Relaxed surfaces of Pt3Te8 (R-3)

Miller indices refer to the conventional cell with roughly a = 9.5 Å, c = 10.9 Å. A slab's termination, or an adsorbate's site, needn't be the most stable one. Unless it was free, the lattice is the bulk crystal's, which may come from another functional.

A (10-10) slab with H added as an adsorbate (1 H, 24 Pt and 64 Te atoms), relaxed in r2SCAN with the first 46 atoms held:
89
Lattice="9.4784 0 0 0 22.2342 0 0 0 25.2047" pbc="T T F"
Te 3.657 10.291 6.505
Te 5.145 15.064 6.528
Te 3.392 21.909 6.51
Te 5.743 8.35 6.574
Te 2.2 13.446 6.724
Te 6.203 18.617 6.716
Te 2.468 2.352 7.035
Te 7.203 0.326 7.065
Te 7.11 11.717 7.248
Pt 4.644 12.562 7.203
Te 0.075 19.848 7.198
Te 9.443 8.798 7.255
Pt 2.743 15.928 7.344
Te 0.224 16.98 7.288
Pt 4.958 1.633 7.368
Te 0.242 6.041 7.35
Te 3.218 6.966 7.393
Te 6.228 3.951 7.497
Pt 7.058 16.279 7.798
Te 3.72 18.208 8.084
Pt 2.35 9.249 8.599
Pt 7.134 9.354 8.628
Pt 7.204 20.354 8.609
Pt 2.334 20.501 8.582
Te 8.198 14.291 9.156
Te 1.166 0.609 9.301
Te 8.255 3.178 9.275
Te 1.219 11.664 9.284
Te 4.739 1.622 9.984
Te 2.343 4.211 10.001
Pt 0 5.559 9.984
Te 7.136 6.906 9.968
Te 4.739 9.495 9.984
Te 4.739 12.739 9.984
Te 2.343 15.328 10.001
Pt 0 16.676 9.984
Te 7.136 18.023 9.968
Te 4.739 20.613 9.984
Te 1.184 7.917 10.637
Te 1.184 19.034 10.637
Te 8.266 10.612 10.653
Te 8.266 21.729 10.653
Pt 2.37 1.853 11.352
Pt 7.109 1.853 11.352
Pt 2.37 12.97 11.352
Pt 7.109 12.97 11.352
Te 5.902 4.236 11.83
Te 3.536 6.845 11.895
Te 5.928 15.327 12.123
Te 3.43 17.926 12.051
Te 9.451 5.161 12.63
Te 9.453 13.464 12.584
Pt 4.672 20.341 12.63
Te 2.329 21.592 12.585
Te 9.476 2.257 12.677
Te 7.071 7.873 12.688
Pt 4.717 9.242 12.69
Te 2.41 10.588 12.693
Te 9.421 16.419 12.681
Te 7.125 19.169 12.711
Te 5.92 11.617 13.343
Te 3.539 3.09 13.41
Te 3.557 14.277 13.4
Te 6.024 0.651 13.561
Pt 7.018 5.412 13.947
Pt 2.332 5.556 13.94
Pt 2.255 16.612 14.092
Pt 7.107 16.753 14.112
H 1.781 6.987 14.358
Pt 7.146 20.891 14.862
Pt 0.008 12.918 15.168
Pt 1.924 21.181 15.233
Te 4.639 5.985 15.319
Te 4.506 20.123 15.301
Te 7.034 3.086 15.363
Te 4.706 8.7 15.359
Te 7.949 10.831 15.429
Te 2.104 11.401 15.429
Pt 0.06 2.361 15.48
Te 4.622 17.271 15.473
Te 1.322 18.684 15.695
Te 2.504 1.439 15.832
Te 0.656 8.875 15.776
Te 7.766 14.817 15.897
Te 7.89 18.572 15.97
Te 1.009 4.716 16.122
Te 8.237 6.442 16.112
Te 1.158 15.124 16.108
Te 9.068 22.089 16.135

A (10-10) slab (24 Pt and 64 Te atoms), relaxed in r2SCAN with the first 46 atoms held:
88
Lattice="9.4784 0 0 0 22.2342 0 0 0 25.2047" pbc="T T F"
Te 3.657 10.291 6.505
Te 5.145 15.064 6.528
Te 3.392 21.909 6.51
Te 5.743 8.35 6.574
Te 2.2 13.446 6.724
Te 6.203 18.617 6.716
Te 2.468 2.352 7.035
Te 7.203 0.326 7.065
Te 7.11 11.717 7.248
Pt 4.644 12.562 7.203
Te 0.075 19.848 7.198
Te 9.443 8.798 7.255
Pt 2.743 15.928 7.344
Te 0.224 16.98 7.288
Pt 4.958 1.633 7.368
Te 0.242 6.041 7.35
Te 3.218 6.966 7.393
Te 6.228 3.951 7.497
Pt 7.058 16.279 7.798
Te 3.72 18.208 8.084
Pt 2.35 9.249 8.599
Pt 7.134 9.354 8.628
Pt 7.204 20.354 8.609
Pt 2.334 20.501 8.582
Te 8.198 14.291 9.156
Te 1.166 0.609 9.301
Te 8.255 3.178 9.275
Te 1.219 11.664 9.284
Te 4.739 1.622 9.984
Te 2.343 4.211 10.001
Pt 0 5.559 9.984
Te 7.136 6.906 9.968
Te 4.739 9.495 9.984
Te 4.739 12.739 9.984
Te 2.343 15.328 10.001
Pt 0 16.676 9.984
Te 7.136 18.023 9.968
Te 4.739 20.613 9.984
Te 1.184 7.917 10.637
Te 1.184 19.034 10.637
Te 8.266 10.612 10.653
Te 8.266 21.729 10.653
Pt 2.37 1.853 11.352
Pt 7.109 1.853 11.352
Pt 2.37 12.97 11.352
Pt 7.109 12.97 11.352
Te 5.918 4.24 11.848
Te 3.542 6.842 11.905
Te 5.94 15.387 11.914
Te 3.421 17.9 12.054
Te 0.014 5.177 12.635
Te 9.42 13.466 12.595
Pt 4.675 20.339 12.627
Te 2.33 21.579 12.585
Te 9.475 2.258 12.674
Te 7.133 7.907 12.675
Pt 4.767 9.242 12.668
Te 9.393 16.368 12.697
Te 7.126 19.146 12.684
Te 2.433 10.608 12.791
Te 3.547 3.117 13.408
Te 5.974 11.656 13.425
Te 3.565 14.241 13.386
Te 5.99 0.609 13.547
Pt 7.085 5.426 13.948
Pt 2.386 5.526 14.015
Pt 7.01 16.728 13.993
Pt 2.275 16.539 14.108
Pt 7.094 20.818 14.862
Te 8.07 10.829 15.066
Te 1.562 7.827 15.224
Pt 9.291 13.165 15.203
Pt 1.906 21.071 15.224
Te 4.788 5.962 15.334
Te 4.501 8.715 15.293
Te 4.481 20.062 15.301
Pt 0.062 2.247 15.435
Te 7.067 3.075 15.367
Te 4.67 17.208 15.424
Te 2.285 12.386 15.497
Te 7.013 14.459 15.494
Te 1.287 18.579 15.693
Te 2.509 1.323 15.817
Te 7.85 18.456 15.947
Te 8.462 6.441 16.021
Te 1.072 4.514 16.137
Te 9.043 21.982 16.101
Te 1.324 15.081 16.205

A (10-10) slab with S added as an adsorbate (24 Pt, 1 S and 64 Te atoms), relaxed in r2SCAN with the first 46 atoms held:
89
Lattice="9.4784 0 0 0 22.2342 0 0 0 25.2047" pbc="T T F"
Te 3.657 10.291 6.505
Te 5.145 15.064 6.528
Te 3.392 21.909 6.51
Te 5.743 8.35 6.574
Te 2.2 13.446 6.724
Te 6.203 18.617 6.716
Te 2.468 2.352 7.035
Te 7.203 0.326 7.065
Te 7.11 11.717 7.248
Pt 4.644 12.562 7.203
Te 0.075 19.848 7.198
Te 9.443 8.798 7.255
Pt 2.743 15.928 7.344
Te 0.224 16.98 7.288
Pt 4.958 1.633 7.368
Te 0.242 6.041 7.35
Te 3.218 6.966 7.393
Te 6.228 3.951 7.497
Pt 7.058 16.279 7.798
Te 3.72 18.208 8.084
Pt 2.35 9.249 8.599
Pt 7.134 9.354 8.628
Pt 7.204 20.354 8.609
Pt 2.334 20.501 8.582
Te 8.198 14.291 9.156
Te 1.166 0.609 9.301
Te 8.255 3.178 9.275
Te 1.219 11.664 9.284
Te 4.739 1.622 9.984
Te 2.343 4.211 10.001
Pt 0 5.559 9.984
Te 7.136 6.906 9.968
Te 4.739 9.495 9.984
Te 4.739 12.739 9.984
Te 2.343 15.328 10.001
Pt 0 16.676 9.984
Te 7.136 18.023 9.968
Te 4.739 20.613 9.984
Te 1.184 7.917 10.637
Te 1.184 19.034 10.637
Te 8.266 10.612 10.653
Te 8.266 21.729 10.653
Pt 2.37 1.853 11.352
Pt 7.109 1.853 11.352
Pt 2.37 12.97 11.352
Pt 7.109 12.97 11.352
Te 5.93 4.243 11.838
Te 3.534 6.843 11.916
Te 3.465 17.897 12.036
Te 5.983 15.356 12.125
Te 0.009 5.176 12.637
Te 9.436 13.503 12.597
Pt 4.676 20.339 12.614
Te 2.344 21.59 12.592
Te 9.474 2.258 12.674
Te 7.091 7.908 12.679
Pt 4.711 9.257 12.696
Te 9.47 16.434 12.715
Te 7.123 19.169 12.708
Te 2.349 10.609 12.764
Te 3.534 3.117 13.411
Te 5.952 11.609 13.383
Te 3.583 14.2 13.422
Te 5.986 0.607 13.539
Pt 7.075 5.434 13.945
Pt 2.372 5.536 14.021
Pt 2.361 16.543 14.085
Pt 7.139 16.787 14.126
Pt 7.121 20.87 14.891
Te 7.97 10.853 15.133
Te 1.542 7.844 15.222
Pt 9.386 13.061 15.197
Pt 1.99 21.181 15.239
Te 4.772 5.946 15.33
Te 4.485 8.703 15.324
Te 2.244 11.849 15.321
Te 4.513 20.05 15.283
Pt 0.074 2.307 15.44
Te 7.063 3.088 15.358
Te 4.716 16.931 15.55
Te 1.415 18.662 15.66
Te 2.54 1.433 15.837
Te 8.439 6.483 16.012
Te 7.624 14.872 15.987
Te 7.978 18.583 15.963
S 5.179 14.37 16.059
Te 9.104 22.031 16.078
Te 1.06 4.568 16.16
Te 1.317 15.118 16.159

A (10-10) slab with S added as an adsorbate (24 Pt, 1 S and 64 Te atoms), relaxed in r2SCAN with the first 46 atoms held:
89
Lattice="9.4784 0 0 0 22.2342 0 0 0 25.2047" pbc="T T F"
Te 3.657 10.291 6.505
Te 5.145 15.064 6.528
Te 3.392 21.909 6.51
Te 5.743 8.35 6.574
Te 2.2 13.446 6.724
Te 6.203 18.617 6.716
Te 2.468 2.352 7.035
Te 7.203 0.326 7.065
Te 7.11 11.717 7.248
Pt 4.644 12.562 7.203
Te 0.075 19.848 7.198
Te 9.443 8.798 7.255
Pt 2.743 15.928 7.344
Te 0.224 16.98 7.288
Pt 4.958 1.633 7.368
Te 0.242 6.041 7.35
Te 3.218 6.966 7.393
Te 6.228 3.951 7.497
Pt 7.058 16.279 7.798
Te 3.72 18.208 8.084
Pt 2.35 9.249 8.599
Pt 7.134 9.354 8.628
Pt 7.204 20.354 8.609
Pt 2.334 20.501 8.582
Te 8.198 14.291 9.156
Te 1.166 0.609 9.301
Te 8.255 3.178 9.275
Te 1.219 11.664 9.284
Te 4.739 1.622 9.984
Te 2.343 4.211 10.001
Pt 0 5.559 9.984
Te 7.136 6.906 9.968
Te 4.739 9.495 9.984
Te 4.739 12.739 9.984
Te 2.343 15.328 10.001
Pt 0 16.676 9.984
Te 7.136 18.023 9.968
Te 4.739 20.613 9.984
Te 1.184 7.917 10.637
Te 1.184 19.034 10.637
Te 8.266 10.612 10.653
Te 8.266 21.729 10.653
Pt 2.37 1.853 11.352
Pt 7.109 1.853 11.352
Pt 2.37 12.97 11.352
Pt 7.109 12.97 11.352
Te 5.933 4.269 11.822
Te 3.534 6.837 11.903
Te 5.989 15.402 11.916
Te 3.475 17.904 12.006
Te 9.467 5.155 12.633
Te 9.436 13.473 12.589
Pt 4.681 20.317 12.619
Te 2.345 21.561 12.584
Te 9.427 2.251 12.703
Te 7.128 7.943 12.655
Pt 4.769 9.262 12.664
Te 9.445 16.376 12.696
Te 7.126 19.18 12.74
Te 2.442 10.625 12.806
Te 6.001 11.667 13.441
Te 3.606 14.234 13.36
Te 5.985 0.486 13.508
Te 3.494 3.095 13.451
Pt 7.05 5.502 13.925
Pt 2.345 5.542 14.018
Pt 7.092 16.736 13.998
Pt 2.373 16.551 14.07
Pt 7.244 20.786 14.911
Te 8.12 10.839 15.062
Pt 1.87 21.287 15.118
Te 1.503 7.863 15.174
Pt 9.356 13.172 15.195
Te 4.744 6.005 15.322
Te 4.5 8.753 15.286
Te 4.612 19.963 15.301
Te 6.93 3.222 15.399
Te 4.799 17.157 15.402
Pt 9.379 2.349 15.525
Te 2.342 12.402 15.478
Te 7.094 14.471 15.512
Te 1.481 18.665 15.551
Te 2.383 1.493 15.752
Te 8.053 18.476 15.936
Te 8.42 6.557 15.987
Te 0.993 4.598 16.148
Te 1.382 15.122 16.174
Te 8.389 0.156 16.618
S 0.921 21.231 17.287

A (10-10) slab with S added as an adsorbate (24 Pt, 1 S and 64 Te atoms), relaxed in r2SCAN with the first 46 atoms held:
89
Lattice="9.4784 0 0 0 22.2342 0 0 0 25.2047" pbc="T T F"
Te 3.657 10.291 6.505
Te 5.145 15.064 6.528
Te 3.392 21.909 6.51
Te 5.743 8.35 6.574
Te 2.2 13.446 6.724
Te 6.203 18.617 6.716
Te 2.468 2.352 7.035
Te 7.203 0.326 7.065
Te 7.11 11.717 7.248
Pt 4.644 12.562 7.203
Te 0.075 19.848 7.198
Te 9.443 8.798 7.255
Pt 2.743 15.928 7.344
Te 0.224 16.98 7.288
Pt 4.958 1.633 7.368
Te 0.242 6.041 7.35
Te 3.218 6.966 7.393
Te 6.228 3.951 7.497
Pt 7.058 16.279 7.798
Te 3.72 18.208 8.084
Pt 2.35 9.249 8.599
Pt 7.134 9.354 8.628
Pt 7.204 20.354 8.609
Pt 2.334 20.501 8.582
Te 8.198 14.291 9.156
Te 1.166 0.609 9.301
Te 8.255 3.178 9.275
Te 1.219 11.664 9.284
Te 4.739 1.622 9.984
Te 2.343 4.211 10.001
Pt 0 5.559 9.984
Te 7.136 6.906 9.968
Te 4.739 9.495 9.984
Te 4.739 12.739 9.984
Te 2.343 15.328 10.001
Pt 0 16.676 9.984
Te 7.136 18.023 9.968
Te 4.739 20.613 9.984
Te 1.184 7.917 10.637
Te 1.184 19.034 10.637
Te 8.266 10.612 10.653
Te 8.266 21.729 10.653
Pt 2.37 1.853 11.352
Pt 7.109 1.853 11.352
Pt 2.37 12.97 11.352
Pt 7.109 12.97 11.352
Te 5.932 4.213 11.889
Te 3.532 6.89 11.93
Te 5.943 15.376 11.94
Te 3.365 17.945 12.123
Te 9.42 13.457 12.598
Te 0.019 2.249 12.69
Te 0.032 5.145 12.674
Te 7.113 7.889 12.676
Pt 4.773 9.267 12.665
Te 9.404 16.369 12.734
Te 6.961 19.128 12.742
Pt 4.592 20.363 12.686
Te 2.433 10.584 12.763
Te 2.312 21.738 12.784
Te 3.637 3.199 13.282
Te 5.979 11.648 13.42
Te 3.558 14.218 13.389
Te 6.19 0.447 13.55
Pt 7.092 5.427 13.971
Pt 2.439 5.507 14.04
Pt 7.025 16.705 14.027
Pt 2.271 16.485 14.181
Pt 7.647 20.732 14.665
Te 8.078 10.779 15.029
Te 1.185 7.685 15.073
Pt 9.322 13.085 15.185
Te 4.681 8.761 15.312
Te 2.662 1.016 15.434
Pt 0.262 2.108 15.372
Te 7.297 3.104 15.436
Te 4.778 6.033 15.368
Te 4.416 19.974 15.351
Te 2.31 12.276 15.464
Te 7.086 14.443 15.533
Te 4.636 17.146 15.462
Pt 1.925 20.723 15.71
Te 7.95 18.444 15.93
Te 1.288 18.258 16.048
Te 8.392 6.515 16.08
Te 1.515 4.232 16.27
Te 1.384 14.929 16.261
Te 9.13 21.956 16.393
S 3.435 3.063 17.073

A (10-10) slab (24 Pt and 64 Te atoms), relaxed in r2SCAN with the first 46 atoms held:
88
Lattice="9.4784 0 0 0 22.2342 0 0 0 25.2047" pbc="T T F"
Te 3.657 10.291 6.505
Te 5.145 15.064 6.528
Te 3.392 21.909 6.51
Te 5.743 8.35 6.574
Te 2.2 13.446 6.724
Te 6.203 18.617 6.716
Te 2.468 2.352 7.035
Te 7.203 0.326 7.065
Te 7.11 11.717 7.248
Pt 4.644 12.562 7.203
Te 0.075 19.848 7.198
Te 9.443 8.798 7.255
Pt 2.743 15.928 7.344
Te 0.224 16.98 7.288
Pt 4.958 1.633 7.368
Te 0.242 6.041 7.35
Te 3.218 6.966 7.393
Te 6.228 3.951 7.497
Pt 7.058 16.279 7.798
Te 3.72 18.208 8.084
Pt 2.35 9.249 8.599
Pt 7.134 9.354 8.628
Pt 7.204 20.354 8.609
Pt 2.334 20.501 8.582
Te 8.198 14.291 9.156
Te 1.166 0.609 9.301
Te 8.255 3.178 9.275
Te 1.219 11.664 9.284
Te 4.739 1.622 9.984
Te 2.343 4.211 10.001
Pt 0 5.559 9.984
Te 7.136 6.906 9.968
Te 4.739 9.495 9.984
Te 4.739 12.739 9.984
Te 2.343 15.328 10.001
Pt 0 16.676 9.984
Te 7.136 18.023 9.968
Te 4.739 20.613 9.984
Te 1.184 7.917 10.637
Te 1.184 19.034 10.637
Te 8.266 10.612 10.653
Te 8.266 21.729 10.653
Pt 2.37 1.853 11.352
Pt 7.109 1.853 11.352
Pt 2.37 12.97 11.352
Pt 7.109 12.97 11.352
Te 5.917 4.24 11.831
Te 3.535 6.833 11.916
Te 5.926 15.346 12.089
Te 3.42 17.932 12.07
Te 0.007 5.174 12.637
Te 9.443 13.469 12.574
Pt 4.673 20.346 12.642
Te 2.322 21.589 12.581
Te 9.475 2.251 12.676
Te 7.099 7.89 12.684
Pt 4.722 9.238 12.698
Te 9.41 16.413 12.675
Te 7.123 19.156 12.698
Te 2.381 10.606 12.767
Te 3.538 3.111 13.41
Te 5.966 11.591 13.39
Te 3.56 14.294 13.393
Te 5.981 0.636 13.53
Pt 7.074 5.416 13.942
Pt 2.371 5.52 14.019
Pt 2.238 16.589 14.102
Pt 7.09 16.756 14.1
Pt 7.087 20.873 14.846
Te 1.556 7.826 15.23
Te 7.95 10.8 15.159
Pt 9.454 12.948 15.167
Pt 1.906 21.116 15.231
Te 4.768 5.915 15.332
Te 4.498 8.671 15.324
Te 4.471 20.102 15.32
Te 7.055 3.079 15.364
Te 2.213 11.617 15.396
Pt 0.056 2.277 15.451
Te 4.615 17.255 15.483
Te 1.3 18.634 15.71
Te 2.508 1.365 15.828
Te 7.776 14.87 15.916
Te 8.435 6.462 16.012
Te 7.835 18.565 15.969
Te 1.053 4.549 16.148
Te 1.125 15.114 16.127
Te 9.035 22.022 16.114

A (10-11) slab with N added as an adsorbate (1 N, 12 Pt and 32 Te atoms), relaxed in RPBE with the first 31 atoms held:
45
Lattice="9.3074 0 0 0 9.6158 0 0 0 27.6278" pbc="T T F"
Te 7.334 2.931 6.59
Te 1.038 1.99 6.753
Te 5.615 6.623 6.798
Te 2.991 7.73 6.799
Pt 5.073 4.108 7.506
Te 2.537 4.644 7.772
Te 4.301 1.6 8.104
Te 7.758 9.558 8.346
Te 9.01 6.081 8.4
Pt 6.813 2.324 9.251
Pt 1.894 2.392 9.27
Pt 2.126 7.136 9.296
Pt 6.675 7.239 9.316
Te 0.845 9.564 10.024
Te 8.985 3.68 10.111
Te 5.598 4.811 10.137
Te 4.392 8.289 10.231
Te 6.538 1.219 11.704
Te 3.061 2.458 11.732
Te 1.834 6.011 11.716
Te 7.831 7.232 11.843
Pt 8.877 0.009 12.539
Pt 4.143 4.799 12.588
Te 5.19 7.191 13.285
Te 0.652 2.35 13.396
Te 6.483 3.589 13.424
Te 1.879 8.413 13.412
Te 8.628 6.135 14.897
Te 4.035 1.128 15.017
Te 7.422 9.613 14.991
Te 2.868 4.859 15.103
Pt 1.811 2.394 15.846
Pt 1.627 7.219 15.835
Pt 6.342 7.18 15.819
Pt 6.229 2.458 15.878
Te 4.026 8.335 16.701
Te 5.266 4.849 16.771
Te 8.762 3.149 17.056
Te 1.162 0.024 17.398
Pt 7.954 0.608 17.645
Te 2.637 2.897 18.346
Te 5.666 1.79 18.5
Te 1.163 6.738 18.476
Te 7.082 7.859 18.452
N 8.574 6.677 19.022

A (10-11) slab with N added as an adsorbate (1 N, 12 Pt and 32 Te atoms), relaxed in RPBE with the first 31 atoms held:
45
Lattice="9.3074 0 0 0 9.6158 0 0 0 27.6278" pbc="T T F"
Te 7.334 2.931 6.59
Te 1.038 1.99 6.753
Te 5.615 6.623 6.798
Te 2.991 7.73 6.799
Pt 5.073 4.108 7.506
Te 2.537 4.644 7.772
Te 4.301 1.6 8.104
Te 7.758 9.558 8.346
Te 9.01 6.081 8.4
Pt 6.813 2.324 9.251
Pt 1.894 2.392 9.27
Pt 2.126 7.136 9.296
Pt 6.675 7.239 9.316
Te 0.845 9.564 10.024
Te 8.985 3.68 10.111
Te 5.598 4.811 10.137
Te 4.392 8.289 10.231
Te 6.538 1.219 11.704
Te 3.061 2.458 11.732
Te 1.834 6.011 11.716
Te 7.831 7.232 11.843
Pt 8.877 0.009 12.539
Pt 4.143 4.799 12.588
Te 5.19 7.191 13.285
Te 0.652 2.35 13.396
Te 6.483 3.589 13.424
Te 1.879 8.413 13.412
Te 8.628 6.135 14.897
Te 4.035 1.128 15.017
Te 7.422 9.613 14.991
Te 2.868 4.859 15.103
Pt 1.825 2.393 15.839
Pt 1.599 7.274 15.817
Pt 6.243 2.42 15.865
Pt 6.373 7.175 15.862
Te 4.053 8.303 16.715
Te 8.762 3.182 16.977
Te 5.808 4.793 17.121
N 3.713 4.844 17.163
Te 1.203 0.072 17.259
Pt 8.014 0.7 17.649
Te 2.836 3.241 18.174
Te 0.773 6.685 18.345
Te 7.47 7.832 18.389
Te 5.661 1.639 18.479

A (10-11) slab (12 Pt and 32 Te atoms), relaxed in RPBE with the first 31 atoms held:
44
Lattice="9.3074 0 0 0 9.6158 0 0 0 27.6278" pbc="T T F"
Te 7.334 2.931 6.59
Te 1.038 1.99 6.753
Te 5.615 6.623 6.798
Te 2.991 7.73 6.799
Pt 5.073 4.108 7.506
Te 2.537 4.644 7.772
Te 4.301 1.6 8.104
Te 7.758 9.558 8.346
Te 9.01 6.081 8.4
Pt 6.813 2.324 9.251
Pt 1.894 2.392 9.27
Pt 2.126 7.136 9.296
Pt 6.675 7.239 9.316
Te 0.845 9.564 10.024
Te 8.985 3.68 10.111
Te 5.598 4.811 10.137
Te 4.392 8.289 10.231
Te 6.538 1.219 11.704
Te 3.061 2.458 11.732
Te 1.834 6.011 11.716
Te 7.831 7.232 11.843
Pt 8.877 0.009 12.539
Pt 4.143 4.799 12.588
Te 5.19 7.191 13.285
Te 0.652 2.35 13.396
Te 6.483 3.589 13.424
Te 1.879 8.413 13.412
Te 8.628 6.135 14.897
Te 4.035 1.128 15.017
Te 7.422 9.613 14.991
Te 2.868 4.859 15.103
Pt 6.341 7.189 15.81
Pt 1.583 7.284 15.829
Pt 1.82 2.416 15.857
Pt 6.207 2.483 15.882
Te 4.003 8.347 16.725
Te 5.259 4.869 16.779
Te 8.726 3.218 17.022
Te 1.17 0.169 17.359
Pt 7.942 0.714 17.613
Te 0.711 6.695 18.325
Te 7.394 7.814 18.324
Te 2.67 2.817 18.377
Te 5.664 1.869 18.536

A (21-31) slab (18 Pt and 48 Te atoms), relaxed in RPBE:
66
Lattice="13.3825 0 0 -0.6543 14.7512 0 0 0 23.3507" pbc="T T F"
Te 10.457 4.619 7.488
Te 10.644 9.386 7.721
Te 3.859 9.316 7.935
Te 12.059 12.774 8.079
Te 5.344 12.689 8.241
Te 12.054 1.519 8.298
Pt 11.102 6.891 8.45
Te 5.469 1.707 8.577
Te 0.199 7.804 8.575
Pt -0.419 10.344 8.694
Te 3.255 5.246 8.818
Te 0.521 3.709 8.876
Pt 6.212 10.226 8.88
Te 2.216 0.04 9.021
Pt 9.665 2.567 9.028
Te 7.078 7.705 9.013
Te 2.092 11.289 8.961
Te 8.665 11.276 9.037
Te 8.838 0.033 9.076
Pt 2.966 2.575 9.063
Te 7.326 3.882 9.248
Pt 12.482 14.527 10.154
Pt 5.791 14.513 10.308
Te 12.073 6.717 10.997
Te 11.931 10.458 11.218
Te 5.578 6.838 11.259
Te 3.334 14.207 11.321
Te 10.038 14.203 11.27
Te 5.242 10.492 11.381
Te 10.569 3.102 11.541
Pt 13.072 4.245 11.488
Te 2.185 5.411 11.628
Te 3.852 3.072 11.723
Pt 2.691 11.617 11.675
Pt 9.383 11.617 11.675
Te 8.851 5.381 11.81
Pt 6.347 4.238 11.863
Te 2.048 9.027 12.03
Te 0.14 12.743 11.97
Te 0.459 1.645 12.092
Te 8.727 9.031 12.08
Te 6.834 12.776 12.133
Te 7.347 1.766 12.354
Pt 12.974 8.721 13.043
Pt 6.283 8.708 13.197
Te 12.094 4.601 14.102
Te 12.341 0.778 14.338
Pt 3.071 5.908 14.287
Pt 9.754 5.916 14.323
Te 3.821 8.442 14.329
Te 10.582 8.45 14.275
Te 10.1 11.958 14.314
Te 3.29 11.945 14.39
Te 2.782 3.237 14.533
Te 5.516 4.774 14.474
Pt 12.553 13.008 14.47
Pt 5.802 12.891 14.657
Te 5.838 0.679 14.776
Te 0.568 6.776 14.773
Pt 8.317 1.592 14.901
Te 7.365 6.964 15.053
Te 0.039 10.545 15.11
Te 6.706 10.46 15.272
Te 1.524 13.918 15.416
Te 8.121 13.848 15.629
Te 8.962 3.864 15.862

A (10-11) slab with H added as an adsorbate (1 H, 12 Pt and 32 Te atoms), relaxed in RPBE with the first 31 atoms held:
45
Lattice="9.3074 0 0 0 9.6158 0 0 0 27.6278" pbc="T T F"
Te 7.334 2.931 6.59
Te 1.038 1.99 6.753
Te 5.615 6.623 6.798
Te 2.991 7.73 6.799
Pt 5.073 4.108 7.506
Te 2.537 4.644 7.772
Te 4.301 1.6 8.104
Te 7.758 9.558 8.346
Te 9.01 6.081 8.4
Pt 6.813 2.324 9.251
Pt 1.894 2.392 9.27
Pt 2.126 7.136 9.296
Pt 6.675 7.239 9.316
Te 0.845 9.564 10.024
Te 8.985 3.68 10.111
Te 5.598 4.811 10.137
Te 4.392 8.289 10.231
Te 6.538 1.219 11.704
Te 3.061 2.458 11.732
Te 1.834 6.011 11.716
Te 7.831 7.232 11.843
Pt 8.877 0.009 12.539
Pt 4.143 4.799 12.588
Te 5.19 7.191 13.285
Te 0.652 2.35 13.396
Te 6.483 3.589 13.424
Te 1.879 8.413 13.412
Te 8.628 6.135 14.897
Te 4.035 1.128 15.017
Te 7.422 9.613 14.991
Te 2.868 4.859 15.103
Pt 1.825 2.416 15.846
Pt 6.35 7.19 15.803
Pt 1.597 7.272 15.825
Pt 6.192 2.476 15.889
Te 5.266 4.882 16.766
Te 4.021 8.33 16.75
Te 8.727 3.244 16.982
Te 1.254 0.121 17.289
Pt 8.015 0.73 17.679
Te 0.736 6.705 18.332
Te 7.414 7.785 18.311
Te 2.64 2.857 18.38
Te 5.51 1.788 18.461
H 8.232 1.084 19.2

A (10-11) slab with H added as an adsorbate (1 H, 12 Pt and 32 Te atoms), relaxed in RPBE with the first 31 atoms held:
45
Lattice="9.3074 0 0 0 9.6158 0 0 0 27.6278" pbc="T T F"
Te 7.334 2.931 6.59
Te 1.038 1.99 6.753
Te 5.615 6.623 6.798
Te 2.991 7.73 6.799
Pt 5.073 4.108 7.506
Te 2.537 4.644 7.772
Te 4.301 1.6 8.104
Te 7.758 9.558 8.346
Te 9.01 6.081 8.4
Pt 6.813 2.324 9.251
Pt 1.894 2.392 9.27
Pt 2.126 7.136 9.296
Pt 6.675 7.239 9.316
Te 0.845 9.564 10.024
Te 8.985 3.68 10.111
Te 5.598 4.811 10.137
Te 4.392 8.289 10.231
Te 6.538 1.219 11.704
Te 3.061 2.458 11.732
Te 1.834 6.011 11.716
Te 7.831 7.232 11.843
Pt 8.877 0.009 12.539
Pt 4.143 4.799 12.588
Te 5.19 7.191 13.285
Te 0.652 2.35 13.396
Te 6.483 3.589 13.424
Te 1.879 8.413 13.412
Te 8.628 6.135 14.897
Te 4.035 1.128 15.017
Te 7.422 9.613 14.991
Te 2.868 4.859 15.103
Pt 6.294 2.258 15.843
Pt 1.788 2.409 15.831
Pt 6.348 7.223 15.776
Pt 1.581 7.272 15.826
H 5.809 5.776 16.165
Te 4.017 8.305 16.698
Te 8.652 3.184 16.886
Te 1.117 0.096 17.196
Pt 7.898 0.653 17.695
Te 5.295 3.605 17.953
Te 2.507 3.226 18.294
Te 0.732 6.562 18.295
Te 7.416 7.718 18.313
Te 6.185 1.446 19.507
